Relaxed point defects in C3N2 (P21/c)

Each is one defect in a periodic cell, named by the atoms that it adds and removes. Nearby atoms may have rearranged, and its site needn't be the most stable one. Unless it was free, the lattice is the bulk crystal's, which may come from another functional.

One interstitial N atom (C48N33, charge -1), loosely relaxed in r2SCAN+rVV10:
81
Lattice="-5.9851 5.9887 7.2145 5.9851 5.9887 -7.2145 -7.7379 5.9887 -7.2575" pbc="T T T"
C -3.791 13.505 -11.36
C -4.103 12.227 -10.838
C -3.034 11.479 -10.286
N 0.909 9.256 -9.928
N -2.141 10.884 -9.843
N -3.415 7.985 -8.439
N -3.393 13.913 -8.411
N -6.687 12.42 -8.331
N 3.393 7.638 -8.152
C -2.575 8.595 -7.918
C -6.891 13.467 -7.873
C 0.047 7.524 -7.785
C -6.786 7.449 -7.749
C -0.242 8.807 -7.267
C -1.519 9.321 -7.31
C -7.126 14.746 -7.315
C -7.169 8.698 -7.201
C -1.813 10.624 -6.839
C -6.01 15.453 -6.805
C 0.814 9.537 -6.671
C -6.173 9.562 -6.685
N -2.042 11.698 -6.462
N -2.13 5.643 -6.429
N -5.408 10.331 -6.272
N 4.877 5.609 -6.19
N -3.088 9.063 -5.148
N -6.103 7.049 -4.814
N 0.481 7.133 -4.716
N -6.531 13.146 -4.733
N -9.514 8.565 -4.567
N -9.573 14.604 -4.646
N -2.888 8.132 -4.477
C -5.317 6.38 -4.273
C -5.643 12.568 -4.258
C -2.94 13.536 -4.257
C 1.315 6.508 -4.202
C -9.806 13.558 -4.202
C -2.458 7.215 -3.74
C -4.579 11.817 -3.699
C -10.103 12.282 -3.665
C -3.291 12.279 -3.71
C -4.372 5.564 -3.623
C 2.356 5.751 -3.611
C -3.05 6.01 -3.422
C -4.89 10.547 -3.15
C -2.244 11.487 -3.168
C -4.786 4.314 -3.137
C 2.041 4.478 -3.073
C -9.039 11.537 -3.099
C -2.134 5.109 -2.802
N -5.13 9.509 -2.692
N 1.808 9.458 -2.678
N -1.385 10.845 -2.72
N 1.791 3.438 -2.625
N -8.17 10.92 -2.639
N -1.321 4.419 -2.344
N -5.609 6.469 -0.951
N -12.486 12.429 -1.03
N -5.707 12.453 -0.985
N -2.685 7.961 -0.873
C -8.523 8.538 -0.707
C -1.761 2.323 -0.486
C -5.878 7.523 -0.548
C -1.765 8.558 -0.491
C -7.486 9.296 -0.106
C -6.211 8.8 -0.033
C -0.652 9.284 -0.009
C -0.731 3.136 0.051
C -7.826 10.575 0.4
C -1.068 4.422 0.55
C -5.178 9.555 0.578
C -0.897 10.559 0.554
N -11.056 10.017 0.811
N -1.296 5.48 0.966
N -4.31 4.133 1.061
N -4.328 10.164 1.084
N -5.571 7.155 2.534
N -8.615 8.569 2.504
C -4.702 6.54 2.997
C -3.638 5.793 3.563
C -3.938 4.515 4.095

C in place of one N atom (C49N31, charge +1), loosely relaxed in r2SCAN+rVV10:
80
Lattice="-5.9851 5.9887 7.2145 5.9851 5.9887 -7.2145 -7.7379 5.9887 -7.2575" pbc="T T T"
C -3.649 13.665 -11.538
C -3.972 12.406 -10.969
C -2.926 11.646 -10.381
N 0.976 9.462 -9.879
N -2.082 11.007 -9.903
N -3.358 7.99 -8.399
N 3.652 7.895 -8.332
N -3.484 13.796 -8.257
C -2.479 8.568 -7.907
C -6.509 7.461 -7.849
C 0.141 7.492 -7.773
C -6.804 8.782 -7.433
C -0.154 8.786 -7.272
C -1.42 9.301 -7.31
C -7.332 14.499 -7.065
C -7.502 13.141 -7.029
C -5.785 9.592 -6.864
C -1.736 10.565 -6.75
C 0.921 9.526 -6.712
C -6.191 15.173 -6.549
N 4.882 5.622 -6.392
N -2.121 5.513 -6.257
N -5.042 10.32 -6.345
N -2.011 11.585 -6.27
N -5.276 15.768 -6.156
N -6.343 7.098 -4.913
N 0.503 7.213 -4.781
N -9.352 8.689 -4.815
N -2.668 8.595 -4.688
N -9.633 14.332 -4.735
C -5.517 6.486 -4.372
C 1.408 6.644 -4.327
N -6.508 13.08 -4.346
C -2.914 7.557 -4.231
C -9.881 13.348 -4.17
C -2.885 13.471 -4.086
C -5.572 12.483 -4.007
C -4.485 5.765 -3.718
C 2.485 5.932 -3.742
C -3.225 6.298 -3.658
C -4.477 11.704 -3.555
C -10.168 12.1 -3.554
C -3.196 12.184 -3.579
C 2.177 4.674 -3.163
C -4.787 4.508 -3.14
C -4.801 10.411 -3.071
C -2.182 5.62 -2.976
C -2.133 11.408 -3.046
C -9.099 11.395 -2.945
N 1.916 3.659 -2.664
N -5.103 9.354 -2.698
N -1.27 10.791 -2.576
N 1.752 9.262 -2.548
N -8.218 10.81 -2.467
N -1.325 5.11 -2.38
N -2.769 8.022 -1.163
N -5.621 6.424 -0.995
N -12.296 12.356 -0.966
N -5.606 12.417 -0.954
C -1.438 2.528 -0.713
C -1.871 8.585 -0.686
C -8.599 8.415 -0.571
C -5.918 7.443 -0.525
C -0.34 3.281 -0.241
C -0.761 9.234 -0.1
C -6.259 8.7 0.036
C -7.544 9.172 0.004
C -0.62 4.61 0.253
C -0.272 6 0.299
C -0.941 10.555 0.364
C -7.859 10.451 0.532
C -5.21 9.46 0.619
N -4.168 4.125 0.95
N -1.35 5.3 1.024
N -4.344 10.073 1.09
N -5.587 6.972 2.58
N -8.618 8.539 2.721
C -4.746 6.328 3.057
C -3.694 5.586 3.655
C -3.989 4.312 4.21

C in place of one N atom (C49N31, charge -1), loosely relaxed in r2SCAN+rVV10:
80
Lattice="-5.9851 5.9887 7.2145 5.9851 5.9887 -7.2145 -7.7379 5.9887 -7.2575" pbc="T T T"
C -3.942 13.493 -11.304
C -4.268 12.368 -10.568
C -3.274 11.545 -10.058
N 0.933 9.411 -9.88
N -2.438 10.829 -9.657
C -6.217 12.691 -8.982
N -3.493 7.884 -8.306
N 3.366 7.714 -8.203
C -6.575 13.464 -8.123
N -3.411 13.826 -7.993
C -0.018 7.489 -7.851
C -2.638 8.533 -7.864
C -6.792 7.367 -7.775
C -0.302 8.761 -7.296
C -1.57 9.28 -7.308
C -6.921 14.581 -7.344
C -7.152 8.601 -7.185
C -6.108 9.403 -6.661
C 0.768 9.496 -6.727
C -1.846 10.539 -6.721
C -5.902 15.315 -6.67
N 5.016 5.416 -6.223
N -2.062 5.582 -6.24
N -5.255 10.074 -6.245
N -2.036 11.548 -6.182
N 0.468 7.002 -4.878
N -6.399 7.106 -4.689
N -9.639 8.469 -4.692
N -6.412 13.024 -4.723
N -2.652 8.541 -4.609
N -9.394 14.568 -4.603
C -5.536 6.486 -4.22
C -5.532 12.446 -4.235
C -9.7 13.538 -4.164
C 1.144 6.545 -4.056
C -2.897 7.504 -4.149
C -2.878 13.5 -4.096
C -10.069 12.267 -3.667
C -4.484 5.739 -3.637
C -3.209 6.237 -3.596
C -4.472 11.713 -3.647
C -3.199 12.215 -3.591
C -4.8 4.468 -3.099
C -4.784 10.435 -3.121
C -9.062 11.464 -3.073
C -2.152 5.507 -2.995
C 2.007 6.05 -2.961
C -2.149 11.46 -3.011
N 1.614 9.494 -2.943
C 1.836 4.589 -2.827
N 1.755 3.444 -2.673
N -5.039 9.389 -2.688
N -8.234 10.819 -2.578
N -1.272 4.933 -2.501
N -1.291 10.843 -2.532
N -2.437 7.863 -1.151
N -12.455 12.36 -1.063
N -5.786 12.436 -1.098
N -5.602 6.47 -0.968
C -1.538 8.415 -0.666
C -5.83 7.52 -0.53
C -8.484 8.478 -0.454
C -1.771 2.307 -0.449
C -0.463 9.102 -0.051
C -6.12 8.802 0
C -7.409 9.265 0.018
C -0.714 3.056 0.124
C -5.055 9.567 0.537
C -0.744 10.355 0.549
C -7.741 10.536 0.546
C -1 4.352 0.624
N -4.355 4.132 0.95
N -1.174 5.442 0.982
N -4.191 10.186 1.006
N -11.078 9.953 1.093
N -5.519 7.247 2.463
N -8.592 8.565 2.716
C -4.646 6.63 2.916
C -3.621 5.836 3.487
C -4.009 4.553 3.935

N in place of one C atom (C95N65, charge +1), relaxed in r2SCAN+rVV10:
160
Lattice="0.8764 11.9774 7.236 -0.8764 11.9774 -7.236 -12.8466 0 7.193" pbc="T T T"
N -2.117 11.549 -6.177
N -2.667 14.278 -4.533
C -5.598 12.436 -4.193
N -2.965 13.292 -4.1
C -4.581 11.65 -3.604
C -3.271 12.067 -3.562
C -4.91 10.384 -3.073
C -2.183 11.363 -3.006
N -1.326 16.825 -2.661
N -5.153 9.333 -2.643
N -1.297 10.778 -2.537
N -2.408 13.873 -1.322
N -2.553 7.873 -1.066
N -5.607 12.493 -1.103
N -9.409 13.884 -1.105
N -2.559 19.893 -1.081
N -5.649 6.398 -0.934
C -1.654 2.486 -0.664
C -1.614 14.478 -0.728
C -8.567 8.481 -0.607
C -1.681 8.468 -0.581
C -5.881 13.511 -0.619
C -8.543 14.493 -0.63
C -1.702 20.504 -0.592
C -5.917 7.439 -0.495
C -0.599 3.233 -0.079
C -7.485 15.245 -0.058
C -0.604 15.221 -0.061
C -6.234 8.72 0.024
C -7.505 9.224 -0.03
C -0.622 9.217 -0.004
C -6.203 14.765 -0.04
C -0.65 21.246 0.004
C -0.924 4.495 0.479
C -7.804 10.511 0.484
C -0.941 10.497 0.516
C -5.146 15.507 0.545
C -7.804 16.513 0.491
C -0.945 16.485 0.482
C -5.176 9.476 0.591
C -0.972 22.507 0.573
N -1.203 11.549 0.931
N -8.045 11.564 0.911
N -1.208 17.523 0.929
N -8.063 17.552 0.938
N -8.031 5.543 0.956
N -1.2 5.505 0.98
N -4.305 10.094 1.048
N -4.273 16.104 1.024
N -4.208 3.934 1.08
N -11.178 10.13 1.062
N -5.546 1.107 2.545
N -12.414 7.086 2.502
N -5.571 7.115 2.525
N -5.547 13.083 2.467
N -5.555 19.057 2.537
N -8.661 8.559 2.615
N -1.793 14.535 2.602
N -8.687 14.552 2.586
N -8.643 20.54 2.641
N -1.791 8.621 2.654
N -12.559 13.072 2.657
N -1.833 20.539 2.68
C -11.546 6.483 2.984
C -4.699 6.525 3.014
C -4.688 12.478 2.963
C -8.949 13.516 3.037
C -4.691 18.443 3.013
C -11.547 18.466 2.983
C -8.908 7.515 3.058
C -2.045 7.579 3.096
C -11.631 12.494 3.052
C -2.046 13.495 3.052
C -8.898 19.497 3.079
C -2.061 19.481 3.1
C -10.486 5.743 3.568
C -3.625 5.793 3.574
C -9.212 6.241 3.601
C -2.353 6.298 3.613
C -3.639 11.737 3.563
C -10.536 11.753 3.574
C -9.26 12.246 3.585
C -2.362 12.229 3.604
C -10.488 17.727 3.572
C -3.631 17.697 3.589
C -9.214 18.223 3.616
C -2.358 18.198 3.626
C -10.794 4.47 4.112
C -3.884 4.486 4.061
C -10.83 10.471 4.106
C -3.956 10.47 4.115
C -3.937 16.42 4.124
C -10.804 16.454 4.111
C -8.147 5.502 4.178
C -1.297 5.521 4.154
C -8.196 11.501 4.158
C -1.311 11.493 4.209
C -8.159 17.479 4.205
C -1.296 17.458 4.207
N -4.039 3.394 4.425
N -11.077 9.423 4.541
N -11.065 15.411 4.548
N -11.066 21.392 4.55
N -11.048 3.429 4.558
N -7.269 4.905 4.648
N -4.209 9.43 4.564
N -7.328 10.904 4.647
N -4.183 15.376 4.565
N -0.448 10.901 4.712
N -7.292 16.875 4.687
N -0.429 16.857 4.692
N -7.276 22.883 4.663
N -8.537 7.89 6.121
N -1.66 13.849 6.133
N -8.531 13.877 6.12
N -8.558 19.855 6.15
N -4.76 6.452 6.242
N -11.62 12.404 6.247
N -11.663 18.441 6.232
N -11.633 6.407 6.252
N -4.77 12.378 6.254
C -7.673 8.496 6.607
C -7.662 14.477 6.601
C -11.862 1.45 6.664
C -11.88 7.453 6.69
C -5.017 7.486 6.702
C -5.029 13.428 6.676
C -11.856 13.452 6.684
C -11.909 19.484 6.677
C -12.172 2.732 7.183
C -12.191 8.729 7.224
C -6.624 9.242 7.202
C -12.176 14.727 7.215
C -5.33 14.703 7.22
C -6.6 15.211 7.191
C -12.219 20.754 7.227
C -5.347 8.751 7.252
C -6.937 10.514 7.743
C -6.903 16.48 7.744
C -11.123 3.477 7.779
C -11.135 9.481 7.801
C -4.247 15.403 7.814
C -11.134 15.472 7.822
C -11.163 21.498 7.814
C -4.312 9.496 7.878
N -7.177 11.559 8.187
N -10.265 4.082 8.274
N -10.271 10.09 8.281
N -10.268 16.081 8.299
N -3.481 10.113 8.405
N -11.545 7.08 9.735
N -11.544 13.074 9.729
N -7.767 14.54 9.865
C -10.678 12.47 10.212
C -8.033 13.501 10.307
C -9.621 11.727 10.799
C -8.349 12.227 10.845
C -9.933 10.454 11.339
C -7.285 11.492 11.428
N -10.748 12.369 13.488

N in place of one C atom (C95N65, charge -1), loosely relaxed in r2SCAN+rVV10:
160
Lattice="0.8764 11.9774 7.236 -0.8764 11.9774 -7.236 -12.8466 0 7.193" pbc="T T T"
N -2.028 11.602 -6.288
N -2.75 14.319 -4.562
C -5.628 12.402 -4.22
N -2.974 13.298 -4.112
C -4.615 11.636 -3.633
C -3.271 12.114 -3.594
C -4.908 10.383 -3.092
C -2.201 11.41 -3.01
N -4.955 15.398 -2.694
N -5.132 9.328 -2.645
N -1.306 16.875 -2.584
N -1.33 10.81 -2.525
N -2.555 7.862 -1.072
N -9.412 13.87 -1.115
N -2.543 13.87 -1.085
N -2.539 19.887 -1.091
N -5.653 6.413 -0.974
N -5.65 12.392 -0.946
C -1.68 2.448 -0.603
C -5.903 7.466 -0.554
C -8.556 8.474 -0.619
C -1.693 8.479 -0.598
C -8.545 14.477 -0.635
C -1.678 14.478 -0.604
C -1.683 20.503 -0.606
C -5.895 13.451 -0.537
C -7.49 15.223 -0.055
C -0.63 3.191 -0.012
C -6.216 8.744 -0.029
C -7.501 9.226 -0.045
C -0.638 9.232 -0.023
C -6.209 14.728 -0.018
C -0.627 15.227 -0.019
C -0.63 21.248 -0.018
C -0.951 4.449 0.548
C -7.816 10.494 0.499
C -0.948 10.506 0.513
C -7.802 16.494 0.484
C -0.943 16.5 0.516
C -0.933 22.525 0.515
C -5.161 9.491 0.552
C -5.156 15.476 0.567
N -8.068 11.536 0.946
N -8.051 17.537 0.928
N -8.022 5.522 0.96
N -1.205 5.486 1.006
N -4.297 10.094 1.041
N -1.195 11.549 0.958
N -4.292 16.084 1.048
N -1.196 17.544 0.955
N -4.255 4.002 1.104
N -11.157 10.12 1.051
N -5.573 1.1 2.534
N -12.411 7.099 2.502
N -5.564 7.095 2.519
N -5.561 13.089 2.522
N -5.563 19.062 2.494
N -8.66 8.561 2.628
N -1.782 8.579 2.628
N -12.506 13.115 2.613
N -8.691 14.552 2.611
N -1.795 14.552 2.639
N -1.806 20.542 2.632
C -11.545 6.493 2.981
C -4.692 6.496 2.999
C -11.613 12.504 3.036
C -4.69 12.482 2.993
C -11.544 18.462 2.972
C -4.698 18.467 2.99
C -8.904 7.514 3.065
C -2.035 7.538 3.072
C -8.948 13.509 3.05
C -2.046 13.507 3.078
C -8.898 19.484 3.052
C -2.055 19.5 3.078
C -10.489 5.745 3.562
C -3.627 5.768 3.583
C -9.212 6.239 3.599
C -2.35 6.269 3.612
C -10.54 11.749 3.576
C -3.632 11.735 3.57
C -9.259 12.237 3.591
C -2.356 12.231 3.611
C -10.489 17.722 3.562
C -3.642 17.733 3.585
C -9.211 18.216 3.598
C -2.366 18.23 3.623
C -10.803 4.47 4.093
C -3.902 4.487 4.119
C -10.836 10.47 4.109
C -3.942 10.458 4.098
C -10.803 16.454 4.111
C -3.95 16.46 4.128
C -8.152 5.494 4.176
C -1.291 5.52 4.184
C -8.199 11.488 4.163
C -1.298 11.488 4.193
C -8.157 17.473 4.188
C -1.31 17.488 4.211
N -11.054 3.423 4.525
N -11.073 9.422 4.546
N -4.192 9.41 4.529
N -7.28 4.891 4.65
N -7.329 10.887 4.643
N -11.057 15.414 4.558
N -4.197 15.416 4.572
N -0.428 10.886 4.672
N -7.294 16.867 4.673
N -0.443 16.883 4.692
N -7.305 22.842 4.685
N -8.527 7.876 6.135
N -1.676 13.828 6.148
N -8.522 13.86 6.129
N -8.546 19.841 6.142
N -11.653 6.416 6.234
N -4.767 6.423 6.238
N -11.633 12.417 6.249
N -4.781 12.374 6.22
N -11.648 18.429 6.237
C -11.852 1.46 6.65
C -7.657 8.482 6.61
C -7.65 14.455 6.614
C -11.9 7.462 6.673
C -5.013 7.472 6.67
C -5.024 13.408 6.689
C -11.881 13.463 6.685
C -11.893 19.474 6.678
C -12.179 2.725 7.189
C -12.207 8.737 7.207
C -5.318 8.75 7.201
C -6.601 9.234 7.183
C -12.194 14.738 7.218
C -6.59 15.184 7.21
C -12.199 20.748 7.216
C -5.318 14.673 7.252
C -4.248 9.508 7.737
C -6.917 10.503 7.725
C -11.133 3.479 7.774
C -11.149 9.483 7.786
C -11.138 15.484 7.798
C -6.895 16.456 7.754
C -11.144 21.489 7.803
C -4.259 15.4 7.853
N -3.355 10.122 8.156
N -7.176 11.545 8.166
N -10.275 4.097 8.256
N -10.282 10.089 8.264
N -10.271 16.093 8.272
N -11.537 7.085 9.727
N -11.534 13.075 9.727
N -7.772 8.549 9.842
N -7.779 14.536 9.855
C -10.667 12.469 10.206
C -8.023 13.491 10.297
C -9.612 11.725 10.792
C -8.335 12.219 10.835
C -9.926 10.451 11.328
C -7.286 11.474 11.429
N -10.177 9.406 11.765
N -10.726 12.392 13.447
